Relaxed crystal structures

Zr2InH (I4/mcm), relaxed in r2SCAN:
{"group": "I4/mcm", "cell": {"a": 7.007, "c": 5.758}, "sites": [["Zr", "8h", 0.1548, 0.6548, 0], ["In", "4a", 0, 0, 0.25], ["H", "4b", 0, 0.5, 0.25]]}

Zr2CH (P3m1), relaxed in r2SCAN:
{"group": "P3m1", "cell": {"a": 3.342, "c": 5.467}, "sites": [["C", "1a", 0, 0, 0], ["Zr", "1b", "1/3", "2/3", 0.2297], ["Zr", "1c", "2/3", "1/3", 0.7613], ["H", "1b", "1/3", "2/3", 0.6079]]}

Mo2CH (P63/mmc), no spin, relaxed in r2SCAN:
{"group": "P6_3/mmc", "cell": {"a": 2.901, "c": 10.642}, "sites": [["Mo", "4f", "1/3", "2/3", 0.119], ["C", "2b", 0, 0, 0.25], ["H", "2a", 0, 0, 0]]}

Nb2NH (P3m1), relaxed in r2SCAN:
{"group": "P3m1", "cell": {"a": 3.137, "c": 5.08}, "sites": [["N", "1a", 0, 0, 0], ["Nb", "1b", "1/3", "2/3", 0.2381], ["Nb", "1c", "2/3", "1/3", 0.762], ["H", "1b", "1/3", "2/3", 0.6067]]}

Mo2BH (I4/mcm), relaxed in r2SCAN:
{"group": "I4/mcm", "cell": {"a": 5.659, "c": 4.834}, "sites": [["Mo", "8h", 0.1746, 0.6746, 0], ["B", "4a", 0, 0, 0.25], ["H", "4b", 0, 0.5, 0.25]]}

V2NH (I41/amd), relaxed in r2SCAN:
{"group": "I4_1/amd", "origin": 1, "cell": {"a": 4.036, "c": 7.887}, "sites": [["N", "4a", 0, 0, 0], ["H", "4b", 0, 0, 0.5], ["V", "8e", 0, 0, 0.2493]]}

Mo2NH (Imma), relaxed in r2SCAN:
{"group": "Imma", "cell": {"a": 4.184, "b": 4.194, "c": 8.604}, "sites": [["Mo", "4e", 0, 0.25, 0.1085], ["Mo", "4e", 0, 0.25, 0.6122], ["N", "4e", 0, 0.25, 0.3587], ["H", "4e", 0, 0.25, 0.859]]}

Mo2NH (P63/mmc), no spin, relaxed in r2SCAN:
{"group": "P6_3/mmc", "cell": {"a": 2.915, "c": 10.101}, "sites": [["Mo", "4f", "1/3", "2/3", 0.1122], ["N", "2d", "1/3", "2/3", 0.75], ["H", "2a", 0, 0, 0]]}

Cr2NH (P63/mmc), relaxed in r2SCAN:
{"group": "P6_3/mmc", "cell": {"a": 2.696, "c": 9.39}, "sites": [["Cr", "4f", "1/3", "2/3", 0.1159], ["N", "2d", "1/3", "2/3", 0.75], ["H", "2a", 0, 0, 0]]}
